Relaxed structures: P4/nmm WO3(001) on Pnma Sr2Si(001)

3 cells of WO3(001) on 2 of Sr2Si(001), with [100] along [010]; the film is strained by +1.7% and −3.4% in the plane and +1.6% along its normal. The learned potential PET-MAD placed the film on the substrate, for up to three pairs of terminations. DFT then relaxed up to 6 Å on each side of the interface, with the rest of the substrate held and the rest of the film rigid, and the same atoms of each slab alone.

The interface (108 O, 20 Si, 40 Sr and 36 W atoms), relaxed in r2SCAN+rVV10:
204
Lattice="5.1204 0 0 0 16.1815 0 0 0 60.48" pbc="T T F"
Sr 3.841 3.73 6.821
Sr 3.841 11.821 6.821
Sr 1.273 7.057 7.453
Sr 1.273 15.148 7.453
Si 1.279 2.076 7.602
Si 1.279 10.166 7.602
Sr 3.838 1.156 9.189
Si 3.834 6.065 9.243
Sr 3.838 9.247 9.189
Si 3.834 14.156 9.243
Sr 1.278 4.011 10.034
Sr 1.278 12.102 10.034
Sr 1.283 8.001 11.486
Sr 1.283 16.092 11.486
Si 3.84 2.051 12.194
Si 3.84 10.142 12.194
Sr 3.84 5.275 12.431
Sr 3.84 13.366 12.431
Sr 1.28 2.816 13.919
Sr 1.28 10.907 13.919
Si 1.28 6.04 14.156
Si 1.28 14.13 14.156
Sr 3.84 0.155 14.851
Sr 3.84 8.246 14.851
Sr 3.84 4.2 16.279
Sr 3.84 12.291 16.279
Si 1.28 1.994 16.974
Si 1.28 10.085 16.974
Sr 1.28 6.861 17.211
Sr 1.28 14.952 17.211
Sr 3.84 1.23 18.699
Sr 3.84 9.32 18.699
Si 3.84 6.096 18.936
Si 3.84 14.187 18.936
Sr 1.28 3.891 19.631
Sr 1.28 11.981 19.631
Sr 1.28 7.936 21.058
Sr 1.28 16.027 21.058
Si 3.84 2.051 21.754
Si 3.84 10.142 21.754
Sr 3.84 5.275 21.991
Sr 3.84 13.366 21.991
Sr 1.28 2.816 23.479
Sr 1.28 10.907 23.479
Si 1.28 6.04 23.716
Si 1.28 14.13 23.716
Sr 3.687 0.125 24.446
Sr 3.892 8.096 24.711
Sr 3.831 12.074 25.648
Sr 4.023 3.884 25.924
Si 1.367 9.671 26.338
Si 1.538 1.974 26.442
Sr 0.973 15.142 26.765
Sr 1.377 6.841 27.816
Si 3.406 13.721 28.042
Si 3.982 5.142 28.681
Sr 3.357 0.358 29.231
Sr 3.362 10.625 29.163
Sr 1.019 3.098 29.411
O 0.763 16.165 29.53
O 0.875 11.067 29.619
O 0.209 5.557 29.666
Sr 0.809 13.536 29.678
O 4.54 1.484 31.204
O 2.06 1.671 31.179
O 1.98 7.088 31.156
O 4.673 9.342 31.192
O 4.38 12.125 31.334
W 0.82 0.147 31.421
O 2.276 4.293 31.37
O 2.219 9.682 31.377
W 0.76 10.848 31.444
O 2.264 15.069 31.351
W 0.818 5.607 31.539
O 4.845 4.019 31.635
O 1.879 12.425 31.631
O 4.773 14.824 31.56
O 4.49 6.774 31.793
W 3.398 2.892 31.878
W 3.332 8.189 31.9
W 3.344 13.602 31.904
O 0.827 0.243 33.382
O 0.935 5.578 33.445
O 0.704 10.863 33.413
O 3.291 2.771 33.585
O 3.217 8.319 33.606
O 3.375 13.644 33.619
W 0.797 0.166 35.257
W 0.807 5.557 35.292
W 0.791 10.943 35.268
O 2.079 1.504 35.491
O 4.645 1.529 35.5
O 2.054 4.197 35.485
O 4.607 4.235 35.491
O 2.079 6.898 35.491
O 4.645 6.923 35.5
O 2.054 9.591 35.485
O 4.607 9.629 35.491
O 2.079 12.292 35.491
O 4.645 12.317 35.5
O 2.054 14.985 35.485
O 4.607 15.022 35.491
W 3.359 2.856 35.822
W 3.359 8.249 35.822
W 3.359 13.643 35.822
O 0.791 0.167 37.429
O 0.791 5.561 37.429
O 0.791 10.954 37.429
O 3.351 2.864 37.537
O 3.351 8.258 37.537
O 3.351 13.652 37.537
W 0.799 0.158 39.145
W 0.799 5.552 39.145
W 0.799 10.946 39.145
O 2.079 1.504 39.474
O 4.645 1.529 39.483
O 2.054 4.197 39.468
O 4.607 4.235 39.473
O 2.079 6.898 39.474
O 4.645 6.923 39.483
O 2.054 9.591 39.468
O 4.607 9.629 39.473
O 2.079 12.292 39.474
O 4.645 12.317 39.483
O 2.054 14.985 39.468
O 4.607 15.022 39.473
W 3.359 2.856 39.804
W 3.359 8.249 39.804
W 3.359 13.643 39.804
O 0.791 0.167 41.411
O 0.791 5.561 41.411
O 0.791 10.954 41.411
O 3.351 2.864 41.52
O 3.351 8.258 41.52
O 3.351 13.652 41.52
W 0.799 0.158 43.127
W 0.799 5.552 43.127
W 0.799 10.946 43.127
O 2.079 1.504 43.457
O 4.645 1.529 43.466
O 2.054 4.197 43.45
O 4.607 4.235 43.456
O 2.079 6.898 43.457
O 4.645 6.923 43.466
O 2.054 9.591 43.45
O 4.607 9.629 43.456
O 2.079 12.292 43.457
O 4.645 12.317 43.466
O 2.054 14.985 43.45
O 4.607 15.022 43.456
W 3.359 2.856 43.787
W 3.359 8.249 43.787
W 3.359 13.643 43.787
O 0.791 0.167 45.394
O 0.791 5.561 45.394
O 0.791 10.954 45.394
O 3.351 2.864 45.503
O 3.351 8.258 45.503
O 3.351 13.652 45.503
W 0.799 0.158 47.11
W 0.799 5.552 47.11
W 0.799 10.946 47.11
O 2.079 1.504 47.439
O 4.645 1.529 47.448
O 2.054 4.197 47.433
O 4.607 4.235 47.439
O 2.079 6.898 47.439
O 4.645 6.923 47.448
O 2.054 9.591 47.433
O 4.607 9.629 47.439
O 2.079 12.292 47.439
O 4.645 12.317 47.448
O 2.054 14.985 47.433
O 4.607 15.022 47.439
W 3.359 2.856 47.77
W 3.359 8.249 47.77
W 3.359 13.643 47.77
O 0.794 0.165 49.406
O 0.794 5.559 49.406
O 0.794 10.952 49.406
O 3.347 2.862 49.505
O 3.347 8.256 49.505
O 3.347 13.65 49.505
W 0.795 0.168 51.121
W 0.795 5.562 51.121
W 0.795 10.956 51.121
O 4.751 1.596 51.549
O 4.751 6.99 51.549
O 4.751 12.383 51.549
O 2.156 1.374 51.576
O 1.944 4.126 51.553
O 4.543 4.353 51.576
O 2.156 6.768 51.576
O 1.944 9.52 51.553
O 4.543 9.747 51.576
O 2.156 12.162 51.576
O 1.944 14.913 51.553
O 4.543 15.141 51.576
W 3.356 2.868 51.87
W 3.356 8.262 51.87
W 3.356 13.656 51.87
O 3.352 2.858 53.553
O 3.352 8.252 53.553
O 3.352 13.646 53.553

The strained slab of P4/nmm WO3(001) alone (108 O and 36 W atoms), relaxed in r2SCAN+rVV10:
144
Lattice="5.1204 0 0 0 16.1815 0 0 0 38.4" pbc="T T F"
O 0.742 0.329 7.117
O 0.743 5.722 7.117
O 0.743 11.117 7.117
W 0.754 0.332 8.801
W 0.754 5.726 8.801
W 0.754 11.12 8.8
O 4.453 1.585 9.128
O 1.929 1.832 9.093
O 4.675 4.229 9.104
O 2.152 4.467 9.121
O 4.453 6.978 9.127
O 1.929 7.226 9.093
O 4.675 9.623 9.104
O 2.151 9.861 9.12
O 4.453 12.372 9.127
O 1.929 12.62 9.093
O 4.676 15.016 9.105
O 2.152 15.255 9.121
W 3.312 3.026 9.551
W 3.312 8.419 9.551
W 3.312 13.813 9.551
O 0.747 0.334 11.161
O 0.747 5.728 11.161
O 0.747 11.122 11.16
O 3.307 3.025 11.271
O 3.307 8.419 11.271
O 3.306 13.812 11.272
W 0.755 0.324 12.892
W 0.755 5.718 12.892
W 0.755 11.112 12.892
O 2.035 1.67 13.227
O 4.6 1.695 13.236
O 2.009 4.363 13.22
O 4.562 4.401 13.226
O 2.035 7.064 13.227
O 4.6 7.089 13.236
O 2.009 9.757 13.22
O 4.562 9.795 13.226
O 2.035 12.458 13.227
O 4.6 12.483 13.236
O 2.009 15.151 13.22
O 4.562 15.189 13.226
W 3.314 3.022 13.557
W 3.314 8.416 13.557
W 3.314 13.809 13.557
O 0.746 0.333 15.164
O 0.746 5.727 15.164
O 0.746 11.121 15.164
O 3.306 3.03 15.273
O 3.306 8.424 15.273
O 3.306 13.818 15.273
W 0.754 0.325 16.88
W 0.754 5.718 16.88
W 0.754 11.112 16.88
O 2.035 1.67 17.21
O 4.6 1.695 17.219
O 2.009 4.363 17.203
O 4.562 4.401 17.209
O 2.035 7.064 17.21
O 4.6 7.089 17.219
O 2.009 9.757 17.203
O 4.562 9.795 17.209
O 2.035 12.458 17.21
O 4.6 12.483 17.219
O 2.009 15.151 17.203
O 4.562 15.189 17.209
W 3.314 3.022 17.54
W 3.314 8.416 17.54
W 3.314 13.809 17.54
O 0.746 0.333 19.147
O 0.746 5.727 19.147
O 0.746 11.121 19.147
O 3.306 3.03 19.255
O 3.306 8.424 19.255
O 3.306 13.818 19.255
W 0.754 0.325 20.863
W 0.754 5.718 20.863
W 0.754 11.112 20.863
O 2.035 1.67 21.192
O 4.6 1.695 21.201
O 2.009 4.363 21.186
O 4.562 4.401 21.192
O 2.035 7.064 21.192
O 4.6 7.089 21.201
O 2.009 9.757 21.186
O 4.562 9.795 21.192
O 2.035 12.458 21.192
O 4.6 12.483 21.201
O 2.009 15.151 21.186
O 4.562 15.189 21.192
W 3.314 3.022 21.522
W 3.314 8.416 21.522
W 3.314 13.809 21.522
O 0.746 0.333 23.13
O 0.746 5.727 23.13
O 0.746 11.121 23.13
O 3.306 3.03 23.238
O 3.306 8.424 23.238
O 3.306 13.818 23.238
W 0.754 0.325 24.846
W 0.754 5.718 24.846
W 0.754 11.112 24.846
O 2.035 1.67 25.175
O 4.6 1.695 25.184
O 2.009 4.363 25.168
O 4.562 4.401 25.174
O 2.035 7.064 25.175
O 4.6 7.089 25.184
O 2.009 9.757 25.168
O 4.562 9.795 25.174
O 2.035 12.458 25.175
O 4.6 12.483 25.184
O 2.009 15.151 25.168
O 4.562 15.189 25.174
W 3.314 3.022 25.505
W 3.314 8.416 25.505
W 3.314 13.809 25.505
O 0.749 0.331 27.141
O 0.749 5.725 27.141
O 0.749 11.119 27.141
O 3.302 3.028 27.241
O 3.302 8.422 27.241
O 3.302 13.816 27.241
W 0.751 0.335 28.857
W 0.751 5.728 28.857
W 0.751 11.122 28.857
O 2.111 1.54 29.312
O 4.706 1.762 29.285
O 1.9 4.292 29.289
O 4.498 4.52 29.311
O 2.111 6.934 29.312
O 4.706 7.156 29.285
O 1.9 9.686 29.289
O 4.498 9.913 29.311
O 2.111 12.328 29.312
O 4.706 12.55 29.285
O 1.9 15.08 29.289
O 4.498 15.307 29.311
W 3.311 3.034 29.605
W 3.311 8.428 29.605
W 3.311 13.822 29.605
O 3.308 3.024 31.289
O 3.308 8.418 31.289
O 3.308 13.812 31.289
